Computed properties of KSnSe2S (P-1)

KSnSe2S was built from KSnS3 (P-1; itself a constructed crystal) by replacing 66.7% of the S by Se in an ordered pattern.

Our DFT code relaxed the cell in r2SCAN, with our DFT code's soft PAW datasets, plane waves to 500 eV, Gaussian smearing of 0.02 eV. A copy was also relaxed with the hybrid HSE06 (our DFT code) and PBEsol (our DFT code).

Computing times, on virtual CPUs of a shared Intel Xeon server
Method | k-points | One run
r2SCAN (our DFT code) | 5×5×4 | 5 min on 1 CPU
PBEsol (our DFT code) | 5×5×4 | 2 min on 1 CPU
r2SCAN+D3(BJ) (our DFT code) | 5×5×4 | 97 s on 1 CPU
DD-r2SCANH (VASP) | 3×3×2 | not given
HSE06 (our DFT code) | 3×3×2 | 2.9 min on 1 CPU
HSE06 (VASP) | 3×3×2 | not given
One run is the wall time to compute the 10-atom cell from scratch, at fixed geometry with those k-points, plus any analysis of its bands, orbitals and charges, which differs between methods. One run of DD-r2SCANH (VASP) leaves out the run for its permittivity. Semilocal runs correct the energies, forces and stresses of HSE06 (our DFT code) for a coarse k-mesh, and a single run's time leaves them out.

A machine-learned potential finds that this structure, once disturbed, distorts and gains at least 7 meV per atom. The formation energy's elemental references include the S8 molecule. The HSE06 k-mesh is coarse, which can put its gap about 0.05 eV off.

Property | r2SCAN | HSE06 | PBEsol
Band gap (eV) | 1.40 | 2.37 | 0.97
Formation energy (eV/atom) | −0.769 | −0.714 | −0.641
Volume per atom (Å³) | 30.81 | 32.08 | 29.76
Mean static permittivity | 11.2 | n/a | n/a
Bulk modulus (GPa) | n/a | n/a | 18
Harmonic-mean electron mass (m_e) | 0.604 | 0.735 | 0.529

In r2SCAN the gap is indirect; the valence edge is mainly S p and Se p; the conduction edge is mainly Se p and Sn s. MS-PBEl in the program VASP has no result, as it relaxes the crystal to another structure.

At 0 K, r2SCAN finds no imaginary vibration at the zone centre, though the machine-learned potential PET-OMat-S finds almost no stiffness against one strain.

Triclinic, P-1 (No. 2), with a = 6.943 Å, b = 6.984 Å, c = 7.897 Å, α = 99.5°, β = 115.7°, γ = 107.8°
S 2i (0.173, 0.605, 0.616)
Se 2i (0.249, 0.711, 0.242), 2i (0.323, 0.198, 0.937)
K 2i (0.229, 0.205, 0.349)
Sn 2i (0.781, 0.485, 0.080)